Relaxed structures: I4/mcm Ta2B(001) on Pm-3m PaIr3(100)

1 cell of Ta2B(001) on 2 of PaIr3(100), with [100] along [011]; the film is strained by −0.7% and −0.7% in the plane and +0.7% along its normal. The learned potential PET-MAD placed the film on the substrate, for up to three pairs of terminations. DFT then relaxed up to 6 Å on each side of the interface, with the rest of the substrate held and the rest of the film rigid, and the same atoms of each slab alone.

The interface (10 B, 18 Ir, 6 Pa and 20 Ta atoms), relaxed in r2SCAN+rVV10:
54
Lattice="4.0493 4.0493 0 -4.0493 4.0493 0 0 0 35.84" pbc="T T F"
Pa 0.004 4.042 6.559
Pa 0.004 8.091 6.559
Ir -2.023 6.066 6.739
Ir 2.026 6.066 6.739
Ir 0.004 2.021 8.659
Ir -2.024 4.046 8.659
Ir 2.026 4.046 8.659
Ir 0.004 6.07 8.659
Ir 2.023 2.023 10.699
Pa -0.007 4.044 10.71
Pa 4.042 4.044 10.71
Ir 2.023 6.073 10.699
Ir -0.004 2.022 12.721
Ir -2.029 4.047 12.724
Ir 2.02 4.047 12.733
Ir -0.004 6.071 12.721
Ir -2.03 2.045 14.774
Pa 0.016 4.047 14.761
Pa 4.024 4.047 14.761
Ir -2.03 6.05 14.774
Ir -2.03 4.048 16.683
Ir 2.02 4.048 16.726
Ir -0.006 2.024 16.984
Ir -0.006 6.073 16.983
Ta 2.018 2.577 18.839
Ta -3.498 4.049 18.788
Ta -0.566 4.05 18.789
Ta 2.017 5.522 18.838
B -0.007 2.025 20.122
B -0.007 6.074 20.127
Ta -2.031 2.715 21.264
Ta 0.684 4.049 21.255
Ta 3.351 4.051 21.255
Ta -2.033 5.385 21.264
B -0.007 6.075 22.447
B -0.007 2.025 22.452
Ta 2.018 2.706 23.698
Ta -3.374 4.05 23.703
Ta -0.69 4.05 23.703
Ta 2.017 5.394 23.698
B -0.008 2.025 24.881
B -0.007 6.074 24.88
Ta -2.033 2.687 26.14
Ta 3.381 4.05 26.14
Ta 0.653 4.05 26.141
Ta -2.031 5.415 26.14
B -0.006 2.026 27.398
B -0.006 6.074 27.4
Ta 2.017 2.676 28.594
Ta -3.404 4.05 28.591
Ta -0.656 4.051 28.596
Ta 2.018 5.424 28.593
B -0.008 2.023 29.235
B -0.005 6.074 29.238

The strained slab of I4/mcm Ta2B(001) alone (10 B and 20 Ta atoms), relaxed in r2SCAN+rVV10:
30
Lattice="4.0493 4.0493 0 -4.0493 4.0493 0 0 0 24" pbc="T T F"
Ta 2.015 2.718 6.816
Ta -3.369 4.053 6.815
Ta -0.699 4.052 6.816
Ta 2.015 5.387 6.816
B -0.009 6.077 7.95
B -0.009 2.027 7.951
Ta -2.034 2.69 9.227
Ta 0.653 4.053 9.227
Ta 3.377 4.052 9.227
Ta -2.034 5.415 9.227
B -0.009 2.028 10.423
B -0.01 6.077 10.425
Ta 2.015 2.718 11.659
Ta -3.368 4.053 11.659
Ta -0.7 4.052 11.659
Ta 2.015 5.386 11.659
B -0.01 2.027 12.837
B -0.009 6.077 12.835
Ta -2.035 2.689 14.096
Ta 0.651 4.053 14.096
Ta 3.379 4.052 14.095
Ta -2.033 5.418 14.095
B -0.008 2.028 15.353
B -0.008 6.076 15.355
Ta 2.015 2.678 16.549
Ta -3.406 4.052 16.546
Ta 2.016 5.426 16.548
Ta -0.658 4.053 16.551
B -0.01 2.025 17.19
B -0.007 6.077 17.194

The interface (10 B, 18 Ir, 6 Pa and 20 Ta atoms), relaxed in r2SCAN+rVV10:
54
Lattice="4.0493 4.0493 0 -4.0493 4.0493 0 0 0 36" pbc="T T F"
Pa 0.004 4.042 6.552
Pa 0.004 8.091 6.552
Ir -2.023 6.066 6.733
Ir 2.026 6.066 6.733
Ir 0.004 2.021 8.653
Ir -2.024 4.046 8.652
Ir 2.026 4.046 8.652
Ir 0.004 6.07 8.653
Ir 2.023 2.023 10.693
Pa -0.007 4.044 10.704
Pa 4.042 4.044 10.704
Ir 2.023 6.073 10.693
Ir -0.003 2.021 12.71
Ir -2.029 4.046 12.714
Ir 2.02 4.046 12.712
Ir -0.003 6.07 12.704
Ir -1.993 2.041 14.751
Ir 1.985 2.001 14.751
Pa 0.015 4.106 14.767
Pa -0.023 8.035 14.767
Ir -0.005 2.021 16.652
Ir -2.03 4.046 16.735
Ir 2.019 4.046 16.731
Ir -0.006 6.071 17.036
B -0.005 2.022 18.603
Ta 2.081 2.603 18.971
Ta -3.462 3.959 18.955
Ta -0.598 4.134 18.956
Ta 1.958 5.49 18.971
B -0.005 2.022 20.239
B -0.005 6.071 20.446
Ta -1.991 2.707 21.472
Ta 0.678 4.01 21.471
Ta 3.361 4.083 21.472
Ta -2.068 5.387 21.472
B -0.005 6.071 22.512
B -0.005 2.022 22.812
Ta 2.019 2.695 23.906
Ta -3.381 4.046 23.906
Ta -0.678 4.047 23.905
Ta 2.02 5.398 23.905
B -0.005 2.021 25.046
B -0.005 6.07 25.172
Ta -2.014 2.675 26.36
Ta 0.648 4.03 26.36
Ta 3.39 4.063 26.36
Ta -2.045 5.418 26.36
B -0.004 6.07 27.515
B -0.003 2.022 27.65
Ta 2.043 2.676 28.792
Ta -3.396 4.025 28.791
Ta -0.658 4.072 28.794
Ta 1.995 5.415 28.789
B -0.007 2.02 29.426

The strained slab of I4/mcm Ta2B(001) alone (10 B and 20 Ta atoms), relaxed in r2SCAN+rVV10:
30
Lattice="4.0493 4.0493 0 -4.0493 4.0493 0 0 0 25.6" pbc="T T F"
B -0.009 2.022 7.258
Ta 2.05 2.679 7.937
Ta -3.402 4.013 7.937
Ta -0.666 4.08 7.938
Ta 1.982 5.415 7.937
B -0.009 2.022 9.047
B -0.009 6.071 9.288
Ta -1.989 2.697 10.375
Ta 0.667 4.002 10.375
Ta 3.365 4.091 10.375
Ta -2.079 5.396 10.375
B -0.009 6.071 11.422
B -0.009 2.022 11.693
Ta 2.015 2.695 12.804
Ta -3.385 4.046 12.804
Ta -0.682 4.047 12.803
Ta 2.016 5.398 12.803
B -0.009 2.021 13.944
B -0.009 6.07 14.07
Ta -2.018 2.675 15.258
Ta 0.644 4.03 15.258
Ta 3.386 4.063 15.258
Ta -2.049 5.417 15.258
B -0.008 6.07 16.412
B -0.007 2.022 16.548
Ta 2.039 2.676 17.69
Ta -3.4 4.024 17.688
Ta -0.662 4.072 17.692
Ta 1.991 5.415 17.687
B -0.011 2.02 18.324

The interface (10 B, 18 Ir, 6 Pa and 20 Ta atoms), relaxed in r2SCAN+rVV10:
54
Lattice="4.0493 4.0493 0 -4.0493 4.0493 0 0 0 35.84" pbc="T T F"
Pa 0.004 4.042 6.673
Pa 0.004 8.091 6.673
Ir -2.023 6.066 6.853
Ir 2.026 6.066 6.853
Ir 0.004 2.021 8.773
Ir -2.024 4.046 8.773
Ir 2.026 4.046 8.773
Ir 0.004 6.07 8.773
Ir 2.023 2.023 10.813
Pa -0.007 4.044 10.825
Pa 4.042 4.044 10.825
Ir 2.023 6.073 10.813
Ir -0.003 2.016 12.837
Ir -2.021 4.048 12.838
Ir 2.014 4.048 12.838
Ir -0.003 6.079 12.837
Ir 2.021 2.025 14.898
Pa -0.003 4.049 14.855
Pa 4.046 4.05 14.855
Ir 2.022 6.074 14.899
Ir -0.003 1.881 16.987
Ir -1.882 4.051 16.986
Ir 1.876 4.051 16.986
Ir -0.003 6.221 16.985
B -2.027 2.029 17.881
B 2.023 2.029 17.882
Ta -0.002 2.713 19.427
Ta -2.707 4.057 19.428
Ta 2.703 4.059 19.428
Ta -0.001 5.402 19.428
B -2.026 2.034 20.643
B 2.023 2.034 20.639
Ta -0.001 1.359 21.867
Ta -1.351 4.059 21.867
Ta 1.348 4.058 21.867
Ta -0.002 6.758 21.867
B -2.026 2.034 23.067
B 2.023 2.034 23.071
Ta -0.002 2.707 24.309
Ta -2.699 4.059 24.308
Ta 2.696 4.058 24.309
Ta -0.001 5.41 24.308
B -2.026 2.032 25.519
B 2.023 2.033 25.516
Ta 0.001 1.387 26.759
Ta -1.38 4.059 26.759
Ta 1.376 4.058 26.758
Ta -0.002 6.729 26.758
B -2.024 2.032 27.995
B 2.024 2.032 28.002
Ta -2.698 4.056 29.148
Ta 2.695 4.059 29.149
Ta 0.003 5.413 29.147
Ta -0.003 2.703 29.15

The strained slab of I4/mcm Ta2B(001) alone (10 B and 20 Ta atoms), relaxed in r2SCAN+rVV10:
30
Lattice="4.0493 4.0493 0 -4.0493 4.0493 0 0 0 24" pbc="T T F"
B -2.024 2.048 6.817
B 2.025 2.048 6.817
Ta 0 2.72 7.485
Ta -2.697 4.073 7.485
Ta 2.697 4.073 7.485
Ta 0 5.425 7.485
B -2.025 2.048 8.678
B 2.025 2.048 8.677
Ta 0.001 1.369 9.925
Ta -1.345 4.073 9.925
Ta 1.346 4.072 9.926
Ta 0 6.777 9.925
B -2.024 2.048 11.152
B 2.025 2.048 11.155
Ta 0 2.721 12.355
Ta -2.697 4.073 12.355
Ta 2.698 4.073 12.356
Ta 0.001 5.425 12.355
B -2.024 2.047 13.566
B 2.024 2.047 13.562
Ta 0.002 1.402 14.806
Ta -1.378 4.073 14.805
Ta 1.378 4.072 14.805
Ta 0 6.743 14.804
B -2.022 2.046 16.042
B 2.026 2.046 16.049
Ta -0.001 2.717 17.197
Ta -2.696 4.07 17.194
Ta 2.696 4.073 17.196
Ta 0.005 5.428 17.194
